Relaxed surfaces of SiSe2 (Ibam)

Miller indices refer to the conventional cell with roughly a = 9.7 Å, b = 6.0 Å, c = 5.9 Å. A slab's termination, or an adsorbate's site, needn't be the most stable one. Unless it was free, the lattice is the bulk crystal's, which may come from another functional.

A (110) slab (12 Se and 6 Si atoms), relaxed in r2SCAN+rVV10:
18
Lattice="5.8488 0 0 2.9244 5.6472 0 0 0 27.512" pbc="T T F"
Se 2.924 3.404 6.916
Se 5.849 1.426 8.238
Si 4.384 3.13 8.64
Si 7.314 3.13 8.64
Se 5.849 4.843 9.004
Se 2.924 2.856 10.375
Se 5.849 1.056 12.035
Se 5.849 4.683 13.289
Si 1.462 0.726 13.756
Si 4.387 0.726 13.756
Se 2.924 2.416 14.223
Se 5.849 0.395 15.477
Se 5.849 4.243 17.137
Se 2.924 2.256 18.508
Si 4.389 3.969 18.872
Si 7.309 3.969 18.872
Se 5.849 0.026 19.274
Se 5.849 3.694 20.596

A (010) slab (20 Se and 10 Si atoms), relaxed in r2SCAN+rVV10:
30
Lattice="5.8488 0 0 0 9.5695 0 0 0 28.4725" pbc="T T F"
Se 2.924 1.203 6.884
Se 0 8.367 6.884
Si 1.462 0 8.149
Si 4.387 0 8.149
Se 0 1.223 9.407
Se 2.924 8.347 9.407
Se 2.924 3.598 9.954
Se 0 5.971 9.954
Si 1.462 4.785 11.242
Si 4.387 4.785 11.242
Se 0 3.587 12.523
Se 2.924 5.982 12.523
Se 2.924 1.184 12.943
Se 0 8.386 12.943
Si 1.462 0 14.236
Si 4.387 0 14.236
Se 0 1.184 15.529
Se 2.924 8.386 15.529
Se 2.924 3.587 15.949
Se 0 5.982 15.949
Si 1.462 4.785 17.231
Si 4.387 4.785 17.231
Se 0 3.598 18.519
Se 2.924 5.971 18.519
Se 2.924 1.223 19.065
Se 0 8.347 19.065
Si 1.462 0 20.323
Si 4.387 0 20.323
Se 0 1.203 21.589
Se 2.924 8.367 21.589

A (210) slab (24 Se and 12 Si atoms), relaxed in r2SCAN+rVV10:
36
Lattice="5.8488 0 0 0 15.347 0 0 0 26.7188" pbc="T T F"
Se 2.924 4.65 7.059
Se 0 6.54 8.624
Si 1.463 4.802 8.797
Si 4.385 4.802 8.797
Se 0 14.475 8.828
Se 0 3.053 8.91
Se 2.924 1.109 10.411
Se 2.924 4.973 10.543
Se 2.924 9.019 10.525
Si 1.46 14.711 10.558
Si 4.389 14.711 10.558
Se 2.924 12.963 10.672
Se 0 11.064 11.989
Si 1.465 9.333 12.246
Si 4.384 9.333 12.246
Se 0 14.959 12.296
Se 0 7.599 12.497
Se 0 3.753 12.753
Se 2.924 9.679 13.965
Se 2.924 5.833 14.222
Se 2.924 13.82 14.423
Si 1.46 4.099 14.473
Si 4.389 4.099 14.473
Se 2.924 2.368 14.729
Se 0 0.469 16.047
Se 0 4.413 16.194
Se 0 8.459 16.176
Si 1.464 14.068 16.16
Si 4.385 14.068 16.16
Se 0 12.323 16.308
Se 2.924 10.379 17.809
Si 1.461 8.629 17.922
Si 4.388 8.629 17.922
Se 2.924 14.303 17.891
Se 2.924 6.891 18.095
Se 0 8.782 19.66

A (100) slab (12 Se and 6 Si atoms), relaxed in r2SCAN+rVV10:
18
Lattice="5.8488 0 0 0 5.9991 0 0 0 25.8512" pbc="T T F"
Se 0 1.243 6.88
Se 2.924 4.756 6.88
Si 1.462 0 8.105
Si 4.387 0 8.105
Se 2.924 1.276 9.31
Se 0 4.723 9.31
Se 0 1.715 11.733
Se 2.924 4.284 11.733
Si 1.462 3 12.926
Si 4.387 3 12.926
Se 2.924 1.715 14.118
Se 0 4.284 14.118
Se 0 1.276 16.542
Se 2.924 4.723 16.542
Si 1.462 0 17.746
Si 4.387 0 17.746
Se 2.924 1.243 18.971
Se 0 4.756 18.971

A (310) slab (20 Se and 10 Si atoms), relaxed in r2SCAN+rVV10:
30
Lattice="5.8488 0 0 2.9244 10.1916 0 0 0 28.4772" pbc="T T F"
Se 2.924 5.074 6.963
Se 5.849 7.167 8.275
Si 4.387 5.463 8.662
Si 7.311 5.463 8.662
Se 5.849 3.74 8.994
Se 2.924 9.932 9.703
Se 2.924 5.887 10.364
Se 2.924 2.021 10.716
Si 1.46 0.382 11.332
Si 4.389 0.382 11.332
Se 5.849 8.931 11.937
Se 5.849 5.173 12.568
Se 5.849 1.042 12.957
Se 2.924 7.417 13.877
Si 4.385 5.699 14.239
Si 7.312 5.699 14.239
Se 2.924 3.981 14.601
Se 2.924 0.164 15.52
Se 5.849 6.224 15.909
Se 5.849 2.467 16.54
Si 1.464 0.824 17.146
Si 4.385 0.824 17.146
Se 2.924 9.377 17.762
Se 2.924 5.511 18.113
Se 2.924 1.466 18.774
Se 5.849 7.658 19.483
Si 4.387 5.935 19.815
Si 7.311 5.935 19.815
Se 5.849 4.231 20.202
Se 2.924 6.324 21.515
